Relaxed point defects in InScO6Sr4Se2Cu2 (P21/m)

Each is one defect in a periodic cell, named by the atoms that it adds and removes. Nearby atoms may have rearranged, and its site needn't be the most stable one. Unless it was free, the lattice is the bulk crystal's, which may come from another functional.

Se in place of one Sc atom (Cu16In8O48Sc7Se17Sr32, charge -2, atomic moments summing to 0.6 μB), loosely relaxed in r2SCAN:
128
Lattice="-11.6433 0 -0.0062 -5.8217 11.5784 -0.0031 0.0192 0 -15.7308" pbc="T T T"
Se -8.728 4.297 -14.528
Se -5.787 7.206 -14.395
Se -11.625 1.373 -14.337
Se -5.797 1.404 -14.345
Se -2.847 4.316 -14.317
Se -11.635 7.203 -14.295
Se -14.531 10.122 -14.296
Se -8.69 10.054 -14.347
Sr -5.746 4.304 -12.874
Sr -8.707 1.447 -12.775
Sr -2.869 1.385 -12.83
Sr -11.493 4.293 -12.767
Sr -14.567 7.209 -12.787
Sr -8.705 7.248 -12.812
Sr -5.819 10.049 -12.766
Sr -11.635 10.125 -12.836
O -10.174 2.782 -11.447
O -4.284 2.862 -11.393
O -1.451 2.858 -11.378
O -15.959 8.667 -11.362
O -10.194 8.716 -11.358
O -10.146 11.522 -11.387
O -7.146 2.954 -11.262
O -13.116 8.691 -11.333
O -16.015 11.462 -11.283
O -13.038 5.72 -11.229
O -4.271 5.675 -11.246
O -10.043 5.848 -11.241
O -7.321 8.705 -11.172
O -13.077 11.554 -11.223
Se -8.389 4.532 -11.102
O -7.309 11.519 -11.149
In -11.633 1.395 -10.957
Sc -2.839 4.267 -10.952
In -11.637 7.245 -10.971
In -5.751 1.402 -10.924
In -5.866 7.122 -10.936
Sc -14.542 10.121 -10.907
Sc -8.765 10.086 -10.834
O -7.282 5.583 -10.086
Sr -5.67 9.938 -9.26
Sr -2.905 1.404 -9.191
Sr -8.96 2.196 -9.201
Sr -5.487 4.177 -9.164
Sr -14.593 7.289 -9.222
Sr -11.624 10.037 -9.212
Sr -11.705 4.298 -9.14
O -2.953 4.132 -8.964
Sr -9.053 6.884 -9.011
O -5.485 1.63 -8.861
O -11.526 1.693 -8.875
O -11.614 7.399 -8.858
O -5.397 7.468 -8.871
O -14.624 9.853 -8.946
O -9.049 10.247 -8.893
O -9.484 4.445 -8.356
O -6.045 10.332 -6.92
O -11.899 10.387 -6.899
O -8.514 1.409 -6.828
O -2.724 1.36 -6.785
O -12.155 4.532 -6.803
O -5.881 4.494 -6.828
O -14.45 6.997 -6.792
O -8.426 7.309 -6.753
Sr -11.749 1.397 -6.551
Sr -5.839 7.14 -6.586
Sr -8.615 10.141 -6.566
Sr -14.452 10.29 -6.607
Sr -5.883 1.381 -6.548
Sr -2.909 4.348 -6.535
Sr -11.848 7.069 -6.509
Sr -8.59 4.401 -6.292
Sc -8.715 1.462 -4.852
Sc -2.898 1.44 -4.823
In -11.688 4.348 -4.785
Sc -14.568 7.223 -4.837
Sc -8.702 7.282 -4.81
In -11.651 10.143 -4.84
In -5.827 10.14 -4.839
In -5.804 4.353 -4.728
O -10.161 0.034 -4.592
O -10.163 2.903 -4.576
O -10.168 5.821 -4.59
O -15.993 8.674 -4.609
O -13.121 8.665 -4.552
O -10.169 8.691 -4.572
O -4.348 0.024 -4.507
O -4.337 2.868 -4.533
O -7.303 0.032 -4.403
O -1.473 0.026 -4.397
O -7.293 2.888 -4.428
O -1.481 2.858 -4.402
O -7.305 5.819 -4.36
O -4.345 5.821 -4.413
O -7.286 8.695 -4.39
O -13.128 5.841 -4.323
Sr -11.638 1.447 -2.958
Sr -11.643 7.268 -2.964
Sr -14.56 10.132 -2.995
Sr -5.814 1.445 -2.94
Sr -2.907 4.345 -2.908
Sr -8.745 4.357 -2.876
Sr -5.812 7.263 -2.921
Sr -8.74 10.16 -2.938
Se -8.748 1.424 -1.56
Se -2.91 1.456 -1.464
Se -5.797 4.345 -1.488
Se -11.652 4.351 -1.524
Se -14.528 7.277 -1.5
Se -8.767 7.291 -1.535
Se -11.659 10.145 -1.481
Se -5.779 10.167 -1.521
Cu -10.25 2.813 -0.096
Cu -7.232 2.811 -0.09
Cu -10.223 5.864 -0.089
Cu -7.316 5.866 -0.092
Cu -7.181 8.686 -0.093
Cu -7.371 0.007 -0.018
Cu -13.016 2.883 -0.012
Cu -4.367 2.899 -0.006
Cu -13.101 5.789 -0.021
Cu -4.272 5.783 -0.014
Cu -16.007 8.69 -0.017
Cu -13.099 8.685 -0.008
Cu -10.28 8.677 -0.018
Cu -10.128 11.546 -0.015
Cu -7.291 11.541 -0.023
Cu -15.956 11.564 -0.018

Se in place of one In atom (Cu16In7O48Sc8Se17Sr32, charge +1), loosely relaxed in r2SCAN:
128
Lattice="-11.6433 0 -0.0062 -5.8217 11.5784 -0.0031 0.0192 0 -15.7308" pbc="T T T"
Cu -10.162 5.772 -15.725
Cu -15.978 8.702 -15.73
Se -11.634 1.448 -14.32
Se -5.814 1.447 -14.265
Se -8.701 4.33 -14.257
Se -2.873 4.329 -14.254
Se -11.635 7.236 -14.281
Se -5.811 7.234 -14.277
Se -14.522 10.142 -14.26
Se -8.691 10.143 -14.259
Sr -8.748 1.446 -12.799
Sr -2.883 1.445 -12.814
Sr -11.615 4.312 -12.816
Sr -5.797 4.349 -12.817
Sr -14.524 7.227 -12.824
Sr -8.701 7.245 -12.822
Sr -11.618 10.122 -12.818
Sr -5.79 10.154 -12.814
O -10.147 5.737 -11.37
O -15.969 8.729 -11.37
O -4.294 2.906 -11.311
O -4.322 5.775 -11.31
O -10.144 8.693 -11.314
O -10.122 11.56 -11.315
O -7.299 2.908 -11.202
O -13.08 5.717 -11.235
O -7.273 5.784 -11.177
O -13.095 8.687 -11.183
O -7.259 8.755 -11.234
O -13.127 11.566 -11.194
O -10.202 0.018 -11.118
O -10.192 2.862 -11.113
Se -11.66 1.449 -10.966
In -5.793 1.446 -10.974
In -11.614 7.214 -10.964
In -5.793 7.256 -10.96
O -1.425 0.047 -10.909
O -13.053 2.858 -10.918
Sc -8.714 4.365 -10.894
Sc -2.92 4.361 -10.858
Sc -14.536 10.104 -10.894
Sc -8.74 10.11 -10.861
Sr -8.725 1.447 -9.272
O -11.495 1.444 -9.211
Sr -3.011 1.454 -9.22
Sr -5.76 4.346 -9.21
Sr -11.535 4.408 -9.244
Sr -14.634 7.242 -9.185
Sr -8.813 7.233 -9.183
Sr -11.579 10.12 -9.215
Sr -5.714 10.067 -9.24
O -5.652 1.453 -8.871
O -8.867 4.411 -8.93
O -3.162 4.423 -8.907
O -11.396 7.126 -8.874
O -5.574 7.347 -8.87
O -8.983 10.036 -8.91
O -14.692 10.053 -8.931
O -8.626 1.447 -6.851
O -11.862 4.092 -6.919
O -6.057 4.45 -6.869
O -11.877 10.031 -6.872
O -6.043 10.388 -6.916
O -2.681 1.446 -6.829
O -14.324 7.235 -6.813
O -8.505 7.231 -6.81
Sr -11.728 1.446 -6.597
Sr -5.92 1.442 -6.5
Sr -2.788 4.326 -6.527
Sr -8.634 4.358 -6.529
Sr -5.898 7.139 -6.515
Sr -11.72 7.328 -6.519
Sr -14.455 10.121 -6.53
Sr -8.611 10.153 -6.531
Sc -8.743 1.448 -4.862
Sc -2.886 1.447 -4.846
In -11.643 4.32 -4.839
In -5.826 4.347 -4.777
Sc -14.53 7.233 -4.847
Sc -8.709 7.239 -4.843
In -11.648 10.127 -4.779
In -5.821 10.156 -4.836
O -4.346 0.022 -4.582
O -4.344 2.873 -4.58
O -10.16 5.797 -4.621
O -15.981 8.677 -4.625
O -10.159 0.024 -4.505
O -7.298 0.03 -4.461
O -10.159 2.873 -4.502
O -7.297 2.867 -4.466
O -13.105 5.796 -4.461
O -4.339 5.817 -4.527
O -10.161 8.657 -4.529
O -7.282 8.678 -4.464
O -1.479 0.028 -4.397
O -1.479 2.868 -4.405
O -7.295 5.819 -4.382
O -13.117 8.655 -4.39
Sr -11.64 1.448 -2.926
Sr -5.823 1.448 -2.937
Sr -8.742 4.335 -2.936
Sr -2.905 4.339 -2.936
Sr -11.636 7.216 -2.937
Sr -5.813 7.257 -2.935
Sr -14.562 10.14 -2.941
Sr -8.725 10.133 -2.939
Se -8.732 1.45 -1.451
Se -2.925 1.447 -1.448
Se -11.637 4.348 -1.444
Se -5.809 4.34 -1.443
Se -14.565 7.24 -1.449
Se -8.745 7.238 -1.446
Se -11.632 10.13 -1.447
Se -5.81 10.122 -1.441
Cu -4.36 -0.001 -0.001
Cu -10.176 2.904 -0.008
Cu -7.283 2.895 -0.012
Cu -4.356 2.9 -0.003
Cu -1.471 2.897 -0.007
Cu -13.111 5.779 -0.01
Cu -7.282 5.791 -0.017
Cu -4.362 5.793 -0.004
Cu -13.101 8.681 -0.014
Cu -10.179 8.686 -0.006
Cu -7.278 8.689 -0.006
Cu -15.996 11.576 -0.012
Cu -13.108 11.575 -0.018
Cu -7.285 11.571 -0.011

Sr in place of one O atom (Cu16In8O47Sc8Se16Sr33, charge +2), relaxed in r2SCAN:
128
Lattice="-11.6433 0 -0.0062 -5.8217 11.5784 -0.0031 0.0192 0 -15.7308" pbc="T T T"
Cu -7.283 0.084 -15.733
Cu -7.296 2.846 -15.732
Cu -10.216 5.715 -15.73
Se -11.632 1.439 -14.321
Se -5.755 1.453 -14.309
Se -8.716 4.337 -14.309
Se -2.845 4.331 -14.303
Se -11.583 7.259 -14.323
Se -5.805 7.299 -14.324
Se -14.528 10.184 -14.305
Se -8.656 10.196 -14.23
Sr -5.815 4.348 -12.904
Sr -14.492 7.266 -12.926
Sr -8.841 1.474 -12.758
Sr -2.808 1.491 -12.797
Sr -11.607 4.233 -12.763
Sr -8.695 7.287 -12.83
Sr -11.543 10.173 -12.849
Sr -5.746 10.211 -12.804
O -4.299 5.784 -11.468
O -4.342 2.969 -11.376
O -15.896 8.69 -11.383
O -13.04 8.739 -11.399
O -7.265 0.01 -11.299
O -7.304 2.944 -11.306
O -13.071 5.787 -11.273
O -10.138 5.792 -11.306
O -7.282 5.797 -11.309
O -10.101 8.735 -11.271
O -4.242 0.042 -11.235
O -10.159 2.928 -11.188
O -7.204 8.796 -11.229
In -5.813 1.477 -11.1
O -1.474 2.863 -11.142
In -5.778 7.214 -11.113
In -11.6 7.272 -11.077
O -16.012 11.547 -11.135
Sc -2.877 4.408 -11.021
Sc -14.457 10.144 -11.003
Sc -8.72 4.372 -10.945
Sc -8.701 10.144 -10.731
O -7.287 11.559 -10.399
In -11.549 1.524 -10.202
Sr -3.281 1.849 -9.417
Sr -5.393 9.748 -9.448
Sr -5.797 4.485 -9.271
Sr -14.526 7.181 -9.265
Sr -8.434 1.581 -9.232
Sr -11.535 4.615 -9.241
Sr -8.823 7.22 -9.188
Sr -11.658 9.948 -9.193
O -5.842 1.632 -8.961
O -3.084 4.458 -9.019
O -5.585 7.17 -8.98
O -14.419 9.921 -9.013
O -8.739 4.463 -8.949
O -11.576 7.214 -8.927
O -8.984 9.856 -8.747
Sr -7.363 11.444 -7.852
O -5.594 9.89 -7.069
O -3.064 1.686 -7.002
O -5.955 4.352 -6.87
O -8.681 1.642 -6.8
O -11.692 4.37 -6.83
O -14.471 7.227 -6.801
O -11.728 9.856 -6.802
O -8.801 7.172 -6.721
Sr -5.805 1.661 -6.57
Sr -2.844 4.37 -6.584
Sr -5.775 7.232 -6.583
Sr -14.523 9.974 -6.59
Sr -8.611 4.418 -6.525
Sr -11.737 7.188 -6.498
Sr -11.299 1.84 -6.35
Sr -9.201 9.708 -6.318
O -1.481 0.008 -5.358
Sc -2.902 1.436 -5.013
In -5.837 10.135 -4.96
Sc -8.663 1.467 -4.805
In -5.805 4.361 -4.761
Sc -14.572 7.227 -4.802
In -11.644 4.386 -4.686
Sc -8.743 7.172 -4.715
In -11.724 10.113 -4.697
O -10.239 0.089 -4.57
O -4.312 2.867 -4.559
O -10.12 11.541 -4.572
O -1.408 2.78 -4.519
O -10.118 2.916 -4.46
O -4.352 5.817 -4.481
O -7.372 8.741 -4.497
O -4.382 8.67 -4.538
O -7.315 0.022 -4.449
O -7.25 2.873 -4.425
O -13.154 5.794 -4.441
O -10.17 5.802 -4.357
O -7.287 5.818 -4.41
O -10.236 8.61 -4.376
O -13.184 8.651 -4.378
Sr -5.769 1.446 -2.94
Sr -11.583 1.48 -2.883
Sr -8.703 4.33 -2.86
Sr -2.924 4.303 -2.941
Sr -5.826 7.277 -2.924
Sr -14.629 10.135 -2.938
Sr -8.795 10.075 -2.873
Sr -11.687 7.234 -2.843
Se -2.879 1.398 -1.561
Se -8.744 1.444 -1.492
Se -11.679 4.312 -1.469
Se -5.865 10.17 -1.538
Se -5.796 4.308 -1.431
Se -8.734 7.239 -1.415
Se -14.59 7.254 -1.434
Se -11.653 10.167 -1.427
Cu -4.28 0.012 -0.009
Cu -1.455 0 -0.01
Cu -1.509 2.822 -0.014
Cu -10.181 2.896 -0.013
Cu -4.276 2.868 -0.004
Cu -13.092 5.794 -0.011
Cu -7.235 5.79 -0.003
Cu -4.376 5.783 -0.01
Cu -13.107 8.685 -0.011
Cu -16.029 8.788 -0.014
Cu -10.137 8.764 -0.006
Cu -7.302 8.759 -0.011
Cu -16.023 11.567 -0.019

Sr in place of one O atom (Cu16In8O47Sc8Se16Sr33, charge +4), loosely relaxed in r2SCAN:
128
Lattice="-11.6433 0 -0.0062 -5.8217 11.5784 -0.0031 0.0192 0 -15.7308" pbc="T T T"
Cu -13.167 5.73 -15.732
Se -8.747 10.091 -14.393
Se -5.825 1.492 -14.31
Se -5.771 7.167 -14.292
Se -11.666 7.261 -14.316
Se -11.605 1.483 -14.238
Se -2.86 4.297 -14.152
Se -8.644 4.41 -14.231
Se -14.591 10.172 -14.187
Sr -2.999 1.349 -13.004
Sr -5.913 9.992 -12.994
Sr -8.594 1.567 -12.873
Sr -11.519 4.468 -12.898
Sr -8.712 7.235 -12.855
Sr -11.675 10.152 -12.887
Sr -5.764 4.36 -12.757
Sr -14.554 7.243 -12.821
O -7.281 11.547 -11.467
In -11.646 1.429 -11.441
O -10.144 2.915 -11.422
O -10.164 8.75 -11.352
O -10.142 11.552 -11.407
O -7.342 0.039 -11.332
O -13.04 5.725 -11.28
O -10.13 5.833 -11.295
O -4.283 5.77 -11.269
O -13.185 8.727 -11.305
O -7.312 8.666 -11.312
O -16.054 8.874 -11.269
O -4.171 2.873 -11.17
In -11.645 7.324 -11.099
In -5.731 1.445 -11.028
O -7.219 2.938 -11.043
O -7.272 5.747 -11.008
In -5.784 7.251 -10.984
Sc -8.723 10.129 -11.039
Sc -14.552 10.182 -10.85
Sc -8.776 4.342 -10.846
Sc -2.811 4.332 -10.791
O -10.277 0.263 -10.277
O -12.845 2.791 -10.287
Sr -5.643 4.491 -9.272
Sr -8.8 7.308 -9.286
Sr -5.938 9.958 -9.252
Sr -3.064 1.267 -9.229
Sr -14.656 7.339 -9.181
Sr -11.543 10.009 -9.201
Sr -8.045 1.091 -9.116
Sr -11.881 5.029 -9.113
O -8.676 10.186 -9.041
O -5.623 1.185 -8.884
O -9.253 4.291 -8.908
O -3.005 4.731 -8.871
O -11.49 7.391 -8.93
O -5.601 7.385 -8.883
O -14.153 10.12 -8.91
Sr -10.698 2.392 -8.752
O -9.164 1.527 -6.976
O -11.888 3.746 -7.022
O -6.067 4.486 -6.956
O -8.572 7.31 -6.859
O -6.034 10.373 -6.884
O -14.283 7.459 -6.833
O -11.496 10.097 -6.796
O -2.924 1.332 -6.728
Sr -8.673 10.094 -6.561
Sr -2.856 4.17 -6.509
Sr -8.599 4.413 -6.547
Sr -5.908 7.141 -6.526
Sr -11.643 7.517 -6.474
Sr -14.487 10.017 -6.5
Sr -5.578 1.229 -6.438
Sr -11.836 1.259 -6.091
Sc -8.813 1.44 -4.976
In -11.65 4.258 -4.943
In -5.851 4.309 -4.862
Sc -14.524 7.2 -4.9
Sc -8.729 7.219 -4.867
O -10.168 5.729 -4.783
In -5.836 10.073 -4.781
O -7.351 0.015 -4.682
Sc -2.939 1.389 -4.687
In -11.639 10.111 -4.668
O -7.37 2.847 -4.602
O -4.396 2.832 -4.564
O -13.095 5.743 -4.591
O -4.325 5.759 -4.644
O -4.339 8.628 -4.581
O -10.206 0.002 -4.465
O -7.308 5.786 -4.465
O -7.3 8.629 -4.46
O -10.235 2.802 -4.409
O -1.505 2.824 -4.419
O -13.117 8.639 -4.414
O -10.178 8.597 -4.446
O -4.383 0.008 -4.343
O -7.309 11.564 -4.346
Sr -8.766 4.292 -2.991
Sr -2.922 4.333 -2.973
Sr -11.663 7.15 -2.951
Sr -5.812 7.187 -2.965
Sr -14.594 10.118 -2.96
Sr -5.922 1.46 -2.93
Sr -8.731 10.064 -2.874
Sr -11.634 1.431 -2.776
Se -5.818 4.331 -1.49
Se -14.571 7.184 -1.457
Se -8.756 7.163 -1.512
Se -11.716 10.089 -1.466
Se -8.75 1.442 -1.378
Se -2.954 1.429 -1.405
Se -11.654 4.323 -1.397
Se -5.831 10.076 -1.379
Cu -1.618 2.987 -0.081
Cu -7.277 5.79 -0.075
Cu -10.185 8.594 -0.08
Cu -10.311 11.54 -0.088
Cu -1.433 0.025 -0.002
Cu -7.303 2.981 -0.016
Cu -4.377 2.993 -0.008
Cu -10.06 3.051 -0.011
Cu -4.32 5.707 -0.004
Cu -10.188 5.798 -0.013
Cu -7.293 8.524 -0.017
Cu -15.91 8.682 -0.014
Cu -13.201 8.691 -0.015
Cu -15.97 11.491 -0.017
Cu -13.15 11.498 -0.008

Sr in place of one O atom (Cu16In8O47Sc8Se16Sr33, charge +3, atomic moments summing to 0.6 μB), loosely relaxed in r2SCAN:
128
Lattice="-11.6433 0 -0.0062 -5.8217 11.5784 -0.0031 0.0192 0 -15.7308" pbc="T T T"
Cu -10.02 2.968 -15.727
Cu -13.153 11.498 -15.736
Se -11.574 1.412 -14.415
Se -8.741 10.088 -14.416
Se -5.84 1.489 -14.301
Se -8.633 4.391 -14.258
Se -11.688 7.247 -14.323
Se -5.765 7.189 -14.289
Se -2.871 4.306 -14.194
Se -14.596 10.165 -14.205
Sr -2.987 1.333 -13.036
Sr -5.907 10.066 -12.954
Sr -11.5 4.452 -12.944
Sr -8.704 7.225 -12.866
Sr -11.693 10.147 -12.905
Sr -8.685 1.554 -12.799
Sr -5.755 4.356 -12.767
Sr -14.559 7.214 -12.825
In -11.834 1.605 -11.437
O -10.188 8.735 -11.415
O -10.165 11.531 -11.431
O -7.336 0.033 -11.337
O -10.136 2.964 -11.347
O -13.026 5.682 -11.267
O -10.124 5.843 -11.308
O -4.273 5.753 -11.269
O -13.201 8.71 -11.313
O -7.317 8.668 -11.337
O -16.059 8.863 -11.28
O -7.305 11.511 -11.324
O -4.129 2.848 -11.175
O -7.265 5.753 -11.079
In -11.653 7.308 -11.108
In -5.72 1.448 -11.043
O -7.205 2.943 -11.048
In -5.786 7.249 -11.001
Sc -8.751 10.104 -11.043
Sc -14.567 10.183 -10.875
Sc -8.773 4.364 -10.833
Sc -2.785 4.296 -10.728
O -10.296 0.294 -10.423
O -12.851 2.799 -9.881
Sr -5.657 4.506 -9.266
Sr -8.796 7.318 -9.269
Sr -5.944 10.019 -9.311
Sr -3.055 1.212 -9.214
Sr -14.685 7.348 -9.188
Sr -11.551 10.001 -9.218
Sr -8.049 1.081 -9.143
Sr -11.837 5.033 -9.087
O -8.757 10.095 -9.036
O -5.643 1.182 -8.892
O -9.212 4.359 -8.89
O -11.487 7.415 -8.937
O -5.649 7.387 -8.895
O -14.204 10.129 -8.93
Sr -10.65 2.39 -8.767
O -3.073 4.793 -8.842
O -9.126 1.508 -6.966
O -11.818 3.799 -6.978
O -6.083 4.468 -6.952
O -6 10.373 -6.896
O -8.594 7.305 -6.832
O -14.286 7.478 -6.837
O -11.469 10.09 -6.805
O -2.895 1.326 -6.712
Sr -8.698 10.077 -6.552
Sr -2.822 4.168 -6.511
Sr -8.616 4.412 -6.527
Sr -5.923 7.162 -6.527
Sr -11.656 7.521 -6.471
Sr -14.564 10.05 -6.511
Sr -5.603 1.26 -6.435
Sr -11.837 1.281 -6.102
Sc -8.803 1.443 -4.958
In -11.635 4.265 -4.899
In -5.842 4.318 -4.864
Sc -14.525 7.21 -4.906
Sc -8.733 7.219 -4.842
In -5.84 10.084 -4.777
O -7.345 0.014 -4.678
Sc -2.937 1.392 -4.678
O -10.165 5.745 -4.701
In -11.645 10.115 -4.688
O -7.35 2.847 -4.597
O -4.384 2.841 -4.574
O -13.098 5.749 -4.604
O -4.322 5.768 -4.643
O -4.341 8.632 -4.6
O -10.198 0 -4.475
O -7.305 5.787 -4.46
O -7.303 8.634 -4.471
O -4.382 0.009 -4.357
O -10.215 2.807 -4.398
O -1.491 2.823 -4.403
O -13.114 8.638 -4.406
O -10.177 8.608 -4.436
O -7.299 11.573 -4.343
Sr -8.747 4.294 -2.962
Sr -2.91 4.341 -2.958
Sr -5.804 7.19 -2.961
Sr -14.584 10.112 -2.959
Sr -5.908 1.461 -2.922
Sr -11.659 7.152 -2.934
Sr -8.735 10.067 -2.869
Sr -11.622 1.429 -2.757
Se -8.704 1.424 -1.453
Se -2.958 1.447 -1.452
Se -5.806 4.318 -1.49
Se -14.572 7.192 -1.469
Se -8.747 7.166 -1.503
Se -5.816 10.043 -1.454
Se -11.631 4.314 -1.408
Se -11.702 10.097 -1.449
Cu -4.457 0.006 -0.09
Cu -7.24 5.79 -0.083
Cu -10.207 8.562 -0.065
Cu -15.96 11.496 -0.082
Cu -7.294 11.568 -0.086
Cu -7.309 2.935 -0.016
Cu -1.566 2.941 -0.007
Cu -4.332 2.965 -0.003
Cu -13.162 5.714 -0.011
Cu -4.321 5.708 -0.003
Cu -10.184 5.786 -0.009
Cu -7.282 8.537 -0.016
Cu -15.913 8.686 -0.017
Cu -13.202 8.689 -0.016

Sr in place of one Se atom (Cu16In8O48Sc8Se15Sr33, charge +2), relaxed in r2SCAN:
128
Lattice="-11.6433 0 -0.0062 -5.8217 11.5784 -0.0031 0.0192 0 -15.7308" pbc="T T T"
Cu -4.473 8.605 -15.731
Se -2.891 4.337 -14.361
Se -11.495 1.523 -14.322
Se -5.949 1.525 -14.314
Se -11.509 7.146 -14.324
Se -5.947 7.154 -14.326
Se -14.527 10.004 -14.305
Se -8.715 10.254 -14.303
Sr -8.736 4.335 -13.45
Sr -8.712 1.172 -12.807
Sr -2.879 1.455 -12.805
Sr -11.88 4.34 -12.807
Sr -5.568 4.34 -12.838
Sr -14.521 7.225 -12.81
Sr -8.714 7.502 -12.812
Sr -11.633 10.125 -12.811
Sr -5.81 10.131 -12.807
O -10.079 2.975 -11.594
O -10.079 5.705 -11.593
O -7.34 2.965 -11.496
O -7.338 5.713 -11.495
O -4.355 0.014 -11.297
O -4.311 2.915 -11.301
O -4.309 5.766 -11.304
O -10.163 8.738 -11.29
O -4.353 8.665 -11.298
O -15.984 11.518 -11.291
O -1.464 2.918 -11.182
O -13.105 5.76 -11.183
O -7.293 8.726 -11.159
O -13.114 11.53 -11.158
O -1.441 0.017 -11.149
O -13.085 8.661 -11.15
In -11.564 1.5 -10.97
In -5.855 1.497 -10.994
In -11.564 7.18 -10.967
In -5.855 7.183 -10.995
Sc -14.555 10.061 -10.878
Sc -8.733 10.195 -10.88
Sc -2.906 4.34 -10.842
Sc -8.721 4.34 -10.739
Sr -11.569 10.138 -9.256
Sr -5.749 10.12 -9.252
Sr -3.053 1.477 -9.205
Sr -14.695 7.202 -9.21
Sr -8.767 1.316 -9.124
Sr -11.585 4.34 -9.122
Sr -5.691 4.34 -9.121
Sr -8.765 7.366 -9.126
O -11.274 1.639 -8.905
O -5.719 1.594 -8.903
O -3.104 4.342 -8.891
O -11.271 7.042 -8.902
O -5.716 7.089 -8.904
O -14.765 10.121 -8.925
O -8.941 10.137 -8.925
O -8.871 4.338 -8.849
O -11.88 10.087 -6.924
O -6.06 10.186 -6.922
O -8.519 1.38 -6.786
O -2.705 1.474 -6.834
O -11.903 4.339 -6.843
O -6.048 4.345 -6.833
O -14.347 7.208 -6.841
O -8.512 7.305 -6.789
Sr -11.709 1.483 -6.545
Sr -5.914 1.49 -6.508
Sr -2.813 4.338 -6.475
Sr -11.706 7.203 -6.543
Sr -5.912 7.193 -6.509
Sr -14.445 10.103 -6.521
Sr -8.625 10.156 -6.519
Sr -8.627 4.34 -6.442
Sc -2.894 1.453 -4.853
Sc -14.537 7.233 -4.86
Sc -8.719 1.422 -4.817
In -11.648 4.342 -4.762
Sc -8.717 7.264 -4.82
In -11.643 10.126 -4.838
In -5.822 10.138 -4.837
In -5.817 4.343 -4.748
O -4.341 0.023 -4.594
O -10.156 2.873 -4.566
O -10.155 5.812 -4.577
O -15.986 8.662 -4.603
O -10.163 0.009 -4.518
O -4.337 2.873 -4.535
O -4.336 5.812 -4.539
O -10.163 8.675 -4.523
O -7.285 0.01 -4.414
O -1.475 0.029 -4.438
O -7.3 2.868 -4.428
O -1.48 2.873 -4.408
O -13.121 5.814 -4.415
O -7.299 5.819 -4.424
O -13.119 8.659 -4.447
O -7.285 8.678 -4.412
Sr -11.638 1.438 -2.951
Sr -11.638 7.248 -2.952
Sr -14.557 10.114 -2.951
Sr -5.814 1.436 -2.945
Sr -8.738 4.344 -2.946
Sr -2.914 4.343 -2.917
Sr -5.814 7.251 -2.946
Sr -8.733 10.153 -2.946
Se -8.735 1.407 -1.46
Se -11.677 4.344 -1.456
Se -14.565 7.273 -1.456
Se -8.747 7.289 -1.461
Se -11.641 10.135 -1.457
Se -2.921 1.423 -1.44
Se -5.783 4.342 -1.448
Se -5.816 10.13 -1.448
Cu -9.982 3.093 -0.099
Cu -7.472 3.075 -0.09
Cu -10 5.612 -0.095
Cu -7.502 5.6 -0.099
Cu -4.501 0.085 -0.002
Cu -1.334 0.08 0.001
Cu -4.379 2.807 -0.014
Cu -1.442 2.807 -0.012
Cu -13.124 5.874 -0.026
Cu -4.367 5.876 -0.017
Cu -12.969 8.602 -0.009
Cu -10.176 8.768 -0.007
Cu -7.316 8.768 -0.01
Cu -15.971 11.496 -0.016
Cu -13.134 11.498 -0.013
